Relaxed surfaces of OsIn5B6O18 (P-1)

Miller indices refer to the conventional cell with roughly a = 8.3 Å, b = 8.3 Å, c = 5.8 Å, alpha = 76.2°, beta = 76.2°, gamma = 120.0°. A slab's termination, or an adsorbate's site, needn't be the most stable one. Unless it was free, the lattice is the bulk crystal's, which may come from another functional.

A (-211) slab with CO added as an adsorbate (18 B, 1 C, 15 In, 55 O and 3 Os atoms, net moment 5 μB), relaxed in r2SCAN with the first 30 atoms held:
92
Lattice="8.9714 0 0 -1.2045 12.1931 0 0 0 21.7779" pbc="T T F"
O 7.209 0.302 6.041
O 0.836 4.295 6.004
O 7.378 7.648 5.961
O 3.374 8.363 5.968
O 0.92 11.817 6.01
O 4.891 3.631 6.099
O 3.735 10.643 6.614
O 2.961 2.313 6.67
O 7.49 2.571 6.728
Os 6.518 4.46 6.737
B 0.403 5.366 6.683
O 5.52 6.315 6.713
O 1.125 6.563 6.682
B 6.263 7.51 6.694
B 2.995 9.449 6.665
O -0.906 10.43 6.692
B 6.781 1.36 6.755
B 3.706 3.478 6.772
In 0.067 8.475 6.846
B -0.168 11.608 6.771
In 3.866 0.334 6.858
In 0.726 2.436 6.873
In 3.317 6.516 6.875
In 5.909 10.602 6.878
O 8.205 5.321 7.496
O 5.79 8.548 7.524
O 1.857 9.443 7.494
O 5.645 1.275 7.576
O 3.236 4.505 7.585
O 0.605 0.425 7.673
O 0.835 3.15 8.868
O 5.917 3.991 8.897
O 3.364 7.254 8.883
O -0.486 8.104 8.868
O 6.057 11.278 8.904
O 2.072 12.126 8.864
Os 0.003 0.002 9.635
B 2.868 0.992 9.625
In 5.797 2.038 9.65
B -0.282 3.019 9.649
B 5.502 5.063 9.618
O 1.529 5.954 9.623
In 8.364 6.099 9.641
O 6.226 6.238 9.625
In 5.173 8.126 9.597
B 8.057 9.175 9.616
O 4.15 10.041 9.579
In 1.974 10.125 9.638
O -0.195 10.348 9.599
B 4.897 11.194 9.64
O 7.974 1.844 9.677
O 3.612 2.147 9.675
In 2.588 4.063 9.658
B 2.255 7.121 9.69
O 5.694 0.055 10.408
O 1.709 0.916 10.367
O 8.283 4.09 10.408
O 4.357 4.992 10.38
O 6.928 9.049 10.377
O 1.876 8.154 10.505
O 7.169 11.781 11.599
O 1.979 3.651 11.732
O -0.467 6.895 11.733
O 4.553 7.694 11.67
O 2.131 10.938 11.686
O 5.904 2.761 11.781
In 1.86 1.598 12.393
In 7.697 3.725 12.425
In 4.456 5.694 12.382
In 7.039 9.761 12.375
In 3.911 11.872 12.416
B 7.941 0.597 12.502
B 1.499 4.703 12.535
O 2.234 5.908 12.466
B 4.079 8.738 12.468
O 0.285 9.631 12.488
O 4.832 9.905 12.545
B 0.995 10.845 12.499
O 8.68 1.776 12.582
B 4.763 2.759 12.605
O 6.637 5.632 12.573
B 7.351 6.835 12.556
Os 1.238 7.749 12.568
O 4.03 1.561 12.664
O 6.916 7.903 13.24
O 2.922 8.61 13.161
O 0.557 11.89 13.222
O 6.852 0.396 13.262
O 4.374 3.851 13.29
O 0.394 4.574 13.28
C 0.714 7.475 14.29
O 0.411 7.323 15.391

A (-211) slab (18 B, 15 In, 54 O and 3 Os atoms, net moment 7 μB), relaxed in r2SCAN with the first 30 atoms held:
90
Lattice="8.9714 0 0 -1.2045 12.1931 0 0 0 21.7779" pbc="T T F"
O 7.209 0.302 6.041
O 0.836 4.295 6.004
O 7.378 7.648 5.961
O 3.374 8.363 5.968
O 0.92 11.817 6.01
O 4.891 3.631 6.099
O 3.735 10.643 6.614
O 2.961 2.313 6.67
O 7.49 2.571 6.728
Os 6.518 4.46 6.737
B 0.403 5.366 6.683
O 5.52 6.315 6.713
O 1.125 6.563 6.682
B 6.263 7.51 6.694
B 2.995 9.449 6.665
O -0.906 10.43 6.692
B 6.781 1.36 6.755
B 3.706 3.478 6.772
In 0.067 8.475 6.846
B -0.168 11.608 6.771
In 3.866 0.334 6.858
In 0.726 2.436 6.873
In 3.317 6.516 6.875
In 5.909 10.602 6.878
O 8.205 5.321 7.496
O 5.79 8.548 7.524
O 1.857 9.443 7.494
O 5.645 1.275 7.576
O 3.236 4.505 7.585
O 0.605 0.425 7.673
O 0.835 3.154 8.871
O 5.916 3.994 8.902
O 3.401 7.213 8.878
O -0.525 8.102 8.863
O 6.055 11.277 8.906
O 2.071 12.142 8.864
Os 8.968 0.001 9.638
B 2.861 1.004 9.629
B 5.503 5.061 9.633
O 1.531 5.96 9.627
In 8.366 6.097 9.638
O 6.229 6.235 9.65
B 2.257 7.134 9.643
In 5.175 8.125 9.607
B 8.042 9.173 9.625
O 4.153 10.039 9.595
In 1.966 10.156 9.625
O -0.212 10.347 9.598
B 4.899 11.191 9.647
O 7.973 1.847 9.677
In 5.794 2.038 9.651
O 3.608 2.156 9.681
B -0.282 3.022 9.652
In 2.586 4.07 9.668
O 5.69 0.053 10.413
O 1.705 0.918 10.369
O 8.285 4.093 10.413
O 4.36 4.981 10.399
O 1.844 8.201 10.374
O 6.925 9.041 10.405
O 7.156 11.77 11.601
O 4.524 7.689 11.691
O 2.114 10.919 11.7
O 5.904 2.751 11.783
O 1.97 3.646 11.752
O -0.445 6.875 11.779
In 1.85 1.592 12.398
In 7.692 3.72 12.43
In 4.443 5.679 12.401
In 7.033 9.759 12.403
In 3.894 11.861 12.418
B 7.928 0.586 12.505
Os 1.242 7.735 12.539
B 4.054 8.717 12.504
O 0.27 9.624 12.548
B 0.978 10.835 12.521
O 8.666 1.764 12.584
B 4.765 2.745 12.611
B 1.497 4.684 12.582
O 6.635 5.632 12.594
O 2.24 5.879 12.562
B 7.357 6.829 12.592
O 4.798 9.882 12.605
O 4.026 1.551 12.663
O 2.869 8.564 13.177
O 0.551 11.893 13.234
O 6.841 0.375 13.266
O 4.388 3.832 13.309
O 0.382 4.546 13.315
O 6.924 7.9 13.272

A (-211) slab with H2O added as an adsorbate (18 B, 2 H, 15 In, 55 O and 3 Os atoms, net moment 5 μB), relaxed in r2SCAN with the first 30 atoms held:
93
Lattice="8.9714 0 0 -1.2045 12.1931 0 0 0 21.7779" pbc="T T F"
O 7.209 0.302 6.041
O 0.836 4.295 6.004
O 7.378 7.648 5.961
O 3.374 8.363 5.968
O 0.92 11.817 6.01
O 4.891 3.631 6.099
O 3.735 10.643 6.614
O 2.961 2.313 6.67
O 7.49 2.571 6.728
Os 6.518 4.46 6.737
B 0.403 5.366 6.683
O 5.52 6.315 6.713
O 1.125 6.563 6.682
B 6.263 7.51 6.694
B 2.995 9.449 6.665
O -0.906 10.43 6.692
B 6.781 1.36 6.755
B 3.706 3.478 6.772
In 0.067 8.475 6.846
B -0.168 11.608 6.771
In 3.866 0.334 6.858
In 0.726 2.436 6.873
In 3.317 6.516 6.875
In 5.909 10.602 6.878
O 8.205 5.321 7.496
O 5.79 8.548 7.524
O 1.857 9.443 7.494
O 5.645 1.275 7.576
O 3.236 4.505 7.585
O 0.605 0.425 7.673
O 0.834 3.151 8.869
O 5.915 3.988 8.896
O 3.373 7.249 8.879
O -0.483 8.107 8.869
O 6.058 11.282 8.904
O 2.073 12.139 8.864
Os 0.002 0.005 9.637
B 2.865 1.001 9.628
B 5.493 5.061 9.614
O 1.532 5.96 9.629
In 8.356 6.093 9.625
O 6.213 6.236 9.617
In 5.174 8.128 9.609
B 8.06 9.177 9.617
O 4.154 10.043 9.586
In 1.976 10.147 9.638
O -0.195 10.352 9.596
B 4.902 11.195 9.645
O 7.972 1.842 9.676
In 5.794 2.036 9.653
O 3.609 2.156 9.681
B -0.282 3.015 9.651
In 2.582 4.065 9.663
B 2.266 7.118 9.684
O 5.695 0.054 10.414
O 1.707 0.922 10.368
O 8.287 4.085 10.411
O 4.351 4.985 10.382
O 6.933 9.05 10.383
O 1.911 8.174 10.489
O 7.166 11.793 11.605
O 1.941 3.639 11.746
O -0.504 6.855 11.675
O 4.587 7.695 11.695
O 2.119 10.951 11.682
O 5.905 2.763 11.779
In 1.867 1.576 12.398
In 7.702 3.727 12.415
In 4.445 5.688 12.388
Os 1.262 7.748 12.422
In 7.056 9.755 12.379
In 3.912 11.847 12.423
B 7.935 0.608 12.507
B 1.517 4.708 12.543
O 2.264 5.889 12.487
B 7.36 6.82 12.531
B 4.084 8.732 12.499
O 0.276 9.633 12.489
B 0.988 10.837 12.508
O 8.68 1.788 12.595
B 4.766 2.749 12.607
O 6.628 5.628 12.597
O 4.866 9.895 12.58
O 4.035 1.55 12.66
O 2.912 8.64 13.152
O 0.561 11.883 13.245
O 6.844 0.412 13.264
O 4.372 3.836 13.296
O 0.402 4.618 13.315
O 7.024 7.882 13.306
H 0.45 6.247 14.266
O 0.552 7.227 14.332
H -0.36 7.591 14.366

A (-211) slab with H2O added as an adsorbate (18 B, 2 H, 15 In, 55 O and 3 Os atoms, net moment 7 μB), relaxed in r2SCAN with the first 30 atoms held:
93
Lattice="8.9714 0 0 -1.2045 12.1931 0 0 0 21.7779" pbc="T T F"
O 7.209 0.302 6.041
O 0.836 4.295 6.004
O 7.378 7.648 5.961
O 3.374 8.363 5.968
O 0.92 11.817 6.01
O 4.891 3.631 6.099
O 3.735 10.643 6.614
O 2.961 2.313 6.67
O 7.49 2.571 6.728
Os 6.518 4.46 6.737
B 0.403 5.366 6.683
O 5.52 6.315 6.713
O 1.125 6.563 6.682
B 6.263 7.51 6.694
B 2.995 9.449 6.665
O -0.906 10.43 6.692
B 6.781 1.36 6.755
B 3.706 3.478 6.772
In 0.067 8.475 6.846
B -0.168 11.608 6.771
In 3.866 0.334 6.858
In 0.726 2.436 6.873
In 3.317 6.516 6.875
In 5.909 10.602 6.878
O 8.205 5.321 7.496
O 5.79 8.548 7.524
O 1.857 9.443 7.494
O 5.645 1.275 7.576
O 3.236 4.505 7.585
O 0.605 0.425 7.673
O 0.84 3.147 8.87
O 5.916 3.997 8.901
O 3.412 7.217 8.881
O -0.542 8.115 8.875
O 6.051 11.271 8.905
O 2.069 12.14 8.861
Os 8.963 0.002 9.635
B 2.862 1.001 9.627
In 5.792 2.041 9.643
B -0.28 3.02 9.646
B 5.503 5.064 9.633
O 1.538 5.962 9.62
In -0.603 6.104 9.636
B 2.266 7.135 9.641
In 5.191 8.135 9.625
O 4.149 10.037 9.603
In 1.957 10.151 9.614
O -0.218 10.355 9.611
B 4.897 11.187 9.647
O 7.971 1.847 9.674
O 3.605 2.154 9.68
In 2.587 4.072 9.665
O 6.229 6.237 9.65
B 8.034 9.18 9.659
O 5.684 0.055 10.404
O 1.709 0.908 10.374
O 8.289 4.091 10.406
O 4.36 4.979 10.4
O 1.844 8.2 10.371
O 6.933 9.046 10.462
O 7.117 11.774 11.578
O 1.973 3.632 11.746
O 4.516 7.686 11.703
O 2.108 10.93 11.69
O 5.898 2.733 11.78
O -0.436 6.829 11.778
In 1.861 1.581 12.384
In 7.698 3.706 12.416
In 4.447 5.67 12.403
In 3.895 11.852 12.398
B 7.915 0.594 12.456
Os 1.245 7.705 12.533
B 4.039 8.711 12.515
O 0.294 9.597 12.541
In 7.024 9.736 12.522
B 0.992 10.797 12.515
O 8.68 1.752 12.58
B 4.762 2.734 12.609
B 1.502 4.661 12.588
O 6.634 5.582 12.568
O 2.244 5.855 12.575
B 7.36 6.779 12.585
O 4.776 9.879 12.626
O 4.019 1.536 12.666
O 2.854 8.553 13.185
O 6.83 0.417 13.254
O 4.381 3.817 13.307
O 0.391 4.511 13.324
O 6.923 7.828 13.275
O 0.566 11.858 13.265
H -0.743 11.275 14.209
O 7.373 10.808 14.43
H 6.688 11.501 14.473

A (-211) slab with H2O added as an adsorbate (18 B, 2 H, 15 In, 55 O and 3 Os atoms, net moment 7 μB), relaxed in r2SCAN with the first 30 atoms held:
93
Lattice="8.9714 0 0 -1.2045 12.1931 0 0 0 21.7779" pbc="T T F"
O 7.209 0.302 6.041
O 0.836 4.295 6.004
O 7.378 7.648 5.961
O 3.374 8.363 5.968
O 0.92 11.817 6.01
O 4.891 3.631 6.099
O 3.735 10.643 6.614
O 2.961 2.313 6.67
O 7.49 2.571 6.728
Os 6.518 4.46 6.737
B 0.403 5.366 6.683
O 5.52 6.315 6.713
O 1.125 6.563 6.682
B 6.263 7.51 6.694
B 2.995 9.449 6.665
O -0.906 10.43 6.692
B 6.781 1.36 6.755
B 3.706 3.478 6.772
In 0.067 8.475 6.846
B -0.168 11.608 6.771
In 3.866 0.334 6.858
In 0.726 2.436 6.873
In 3.317 6.516 6.875
In 5.909 10.602 6.878
O 8.205 5.321 7.496
O 5.79 8.548 7.524
O 1.857 9.443 7.494
O 5.645 1.275 7.576
O 3.236 4.505 7.585
O 0.605 0.425 7.673
O 0.828 3.152 8.864
O 5.918 3.991 8.898
O 3.406 7.211 8.877
O -0.524 8.105 8.863
O 6.069 11.28 8.906
O 2.056 12.149 8.874
In 5.789 2.033 9.646
B 5.508 5.056 9.632
O 1.532 5.963 9.617
In -0.603 6.099 9.626
B 2.26 7.134 9.639
In 5.179 8.125 9.605
B 8.045 9.176 9.627
O 4.162 10.039 9.589
In 1.969 10.16 9.62
O -0.21 10.349 9.602
B 4.911 11.19 9.644
Os 0.008 0.007 9.653
B 2.853 1.007 9.659
O 7.971 1.848 9.688
O 3.608 2.157 9.683
B -0.283 3.021 9.651
In 2.585 4.063 9.656
O 6.232 6.231 9.654
O 5.696 0.05 10.409
O 1.711 0.922 10.421
O 8.282 4.098 10.405
O 4.365 4.972 10.398
O 1.849 8.2 10.372
O 6.928 9.038 10.408
O 7.148 11.771 11.61
O 1.945 3.67 11.695
O 4.53 7.676 11.688
O 2.123 10.881 11.697
O 5.901 2.783 11.771
O -0.445 6.85 11.785
In 7.705 3.717 12.412
In 4.452 5.664 12.388
In 7.04 9.755 12.405
In 3.892 11.83 12.408
B 7.908 0.585 12.51
In 1.842 1.595 12.52
B 1.502 4.696 12.526
Os 1.247 7.727 12.531
B 4.06 8.7 12.506
O 0.27 9.587 12.528
B 0.982 10.801 12.512
O 4.058 1.522 12.628
O 8.637 1.767 12.59
B 4.775 2.712 12.594
O 6.633 5.616 12.614
O 2.257 5.879 12.557
B 7.358 6.818 12.598
O 4.806 9.862 12.611
O 2.875 8.546 13.179
O 0.553 11.841 13.232
O 6.822 0.367 13.27
O 4.368 3.791 13.326
O 0.41 4.541 13.316
O 6.925 7.89 13.273
H 2.983 3.144 14.277
O 2.137 2.665 14.463
H 1.443 3.352 14.494

A (-211) slab with H2O added as an adsorbate (18 B, 2 H, 15 In, 55 O and 3 Os atoms, net moment 5 μB), relaxed in r2SCAN with the first 30 atoms held:
93
Lattice="8.9714 0 0 -1.2045 12.1931 0 0 0 21.7779" pbc="T T F"
O 7.209 0.302 6.041
O 0.836 4.295 6.004
O 7.378 7.648 5.961
O 3.374 8.363 5.968
O 0.92 11.817 6.01
O 4.891 3.631 6.099
O 3.735 10.643 6.614
O 2.961 2.313 6.67
O 7.49 2.571 6.728
Os 6.518 4.46 6.737
B 0.403 5.366 6.683
O 5.52 6.315 6.713
O 1.125 6.563 6.682
B 6.263 7.51 6.694
B 2.995 9.449 6.665
O -0.906 10.43 6.692
B 6.781 1.36 6.755
B 3.706 3.478 6.772
In 0.067 8.475 6.846
B -0.168 11.608 6.771
In 3.866 0.334 6.858
In 0.726 2.436 6.873
In 3.317 6.516 6.875
In 5.909 10.602 6.878
O 8.205 5.321 7.496
O 5.79 8.548 7.524
O 1.857 9.443 7.494
O 5.645 1.275 7.576
O 3.236 4.505 7.585
O 0.605 0.425 7.673
O 0.833 3.15 8.869
O 5.915 3.988 8.897
O 3.375 7.248 8.878
O -0.485 8.107 8.869
O 6.058 11.282 8.904
O 2.073 12.139 8.864
Os 0.002 0.005 9.637
B 2.865 1.001 9.628
B 5.493 5.06 9.614
O 1.532 5.961 9.625
In 8.356 6.092 9.622
O 6.212 6.235 9.616
In 5.173 8.129 9.608
B 8.059 9.177 9.618
O 4.154 10.043 9.585
In 1.976 10.147 9.638
O -0.196 10.352 9.597
B 4.902 11.195 9.644
O 7.972 1.842 9.677
In 5.793 2.036 9.653
O 3.608 2.156 9.682
B -0.283 3.014 9.651
In 2.581 4.065 9.664
B 2.267 7.12 9.681
O 5.694 0.054 10.414
O 1.707 0.921 10.369
O 8.286 4.085 10.41
O 4.351 4.984 10.382
O 6.933 9.05 10.384
O 1.911 8.176 10.484
O 7.166 11.795 11.605
O 1.935 3.637 11.747
O -0.505 6.853 11.671
O 4.585 7.696 11.695
O 2.118 10.95 11.684
O 5.906 2.763 11.779
In 1.866 1.574 12.398
In 7.703 3.73 12.417
In 4.444 5.689 12.386
Os 1.259 7.747 12.421
In 7.054 9.757 12.379
In 3.912 11.847 12.423
B 7.934 0.609 12.508
B 1.515 4.708 12.544
O 2.264 5.887 12.481
B 7.357 6.821 12.525
B 4.083 8.732 12.501
O 0.275 9.632 12.494
B 0.988 10.837 12.51
O 8.68 1.789 12.597
B 4.766 2.75 12.605
O 6.627 5.629 12.596
O 4.863 9.895 12.583
O 4.035 1.551 12.658
O 2.91 8.634 13.154
O 0.561 11.883 13.247
O 6.843 0.412 13.265
O 4.372 3.837 13.293
O 0.401 4.623 13.32
O 7.022 7.883 13.299
H 0.436 6.224 14.237
O 0.553 7.202 14.332
H -0.35 7.574 14.388

A (-211) slab (18 B, 15 In, 54 O and 3 Os atoms, net moment 5 μB), relaxed in r2SCAN with the first 30 atoms held:
90
Lattice="8.9714 0 0 -1.2045 12.1931 0 0 0 21.7779" pbc="T T F"
O 7.209 0.302 6.041
O 0.836 4.295 6.004
O 7.378 7.648 5.961
O 3.374 8.363 5.968
O 0.92 11.817 6.01
O 4.891 3.631 6.099
O 3.735 10.643 6.614
O 2.961 2.313 6.67
O 7.49 2.571 6.728
Os 6.518 4.46 6.737
B 0.403 5.366 6.683
O 5.52 6.315 6.713
O 1.125 6.563 6.682
B 6.263 7.51 6.694
B 2.995 9.449 6.665
O -0.906 10.43 6.692
B 6.781 1.36 6.755
B 3.706 3.478 6.772
In 0.067 8.475 6.846
B -0.168 11.608 6.771
In 3.866 0.334 6.858
In 0.726 2.436 6.873
In 3.317 6.516 6.875
In 5.909 10.602 6.878
O 8.205 5.321 7.496
O 5.79 8.548 7.524
O 1.857 9.443 7.494
O 5.645 1.275 7.576
O 3.236 4.505 7.585
O 0.605 0.425 7.673
O 0.835 3.148 8.869
O 5.91 3.991 8.894
O 3.368 7.253 8.878
O -0.481 8.104 8.872
O 6.059 11.277 8.905
O 2.071 12.138 8.861
Os 0.004 0.001 9.637
B 2.866 0.999 9.627
B -0.283 3.014 9.648
B 5.492 5.064 9.613
O 1.529 5.951 9.626
In 8.352 6.09 9.631
O 6.213 6.239 9.612
In 5.176 8.13 9.605
B 8.06 9.175 9.62
O 4.151 10.042 9.581
In 1.976 10.148 9.63
O -0.192 10.348 9.6
B 4.9 11.194 9.642
O 7.973 1.839 9.673
In 5.797 2.039 9.653
O 3.613 2.151 9.681
In 2.585 4.057 9.667
B 2.265 7.104 9.68
O 5.693 0.054 10.409
O 1.709 0.92 10.368
O 8.277 4.084 10.402
O 4.35 4.993 10.38
O 6.932 9.052 10.381
O 1.906 8.16 10.49
O 7.167 11.781 11.603
O 1.965 3.654 11.742
O -0.481 6.878 11.69
O 4.567 7.702 11.686
O 2.129 10.943 11.675
O 5.907 2.763 11.778
In 1.862 1.599 12.397
In 7.7 3.733 12.425
In 4.448 5.694 12.388
Os 1.254 7.77 12.418
In 7.046 9.754 12.386
In 3.912 11.865 12.419
B 7.94 0.601 12.504
B 1.5 4.716 12.547
O 2.248 5.908 12.495
B 4.074 8.737 12.492
O 0.287 9.638 12.493
B 0.995 10.848 12.496
O 8.681 1.779 12.584
B 4.768 2.756 12.604
O 6.634 5.638 12.577
B 7.37 6.829 12.551
O 4.838 9.901 12.582
O 4.034 1.559 12.66
O 2.899 8.606 13.153
O 0.57 11.894 13.228
O 6.849 0.403 13.263
O 4.38 3.845 13.293
O 0.386 4.6 13.287
O 6.989 7.898 13.272
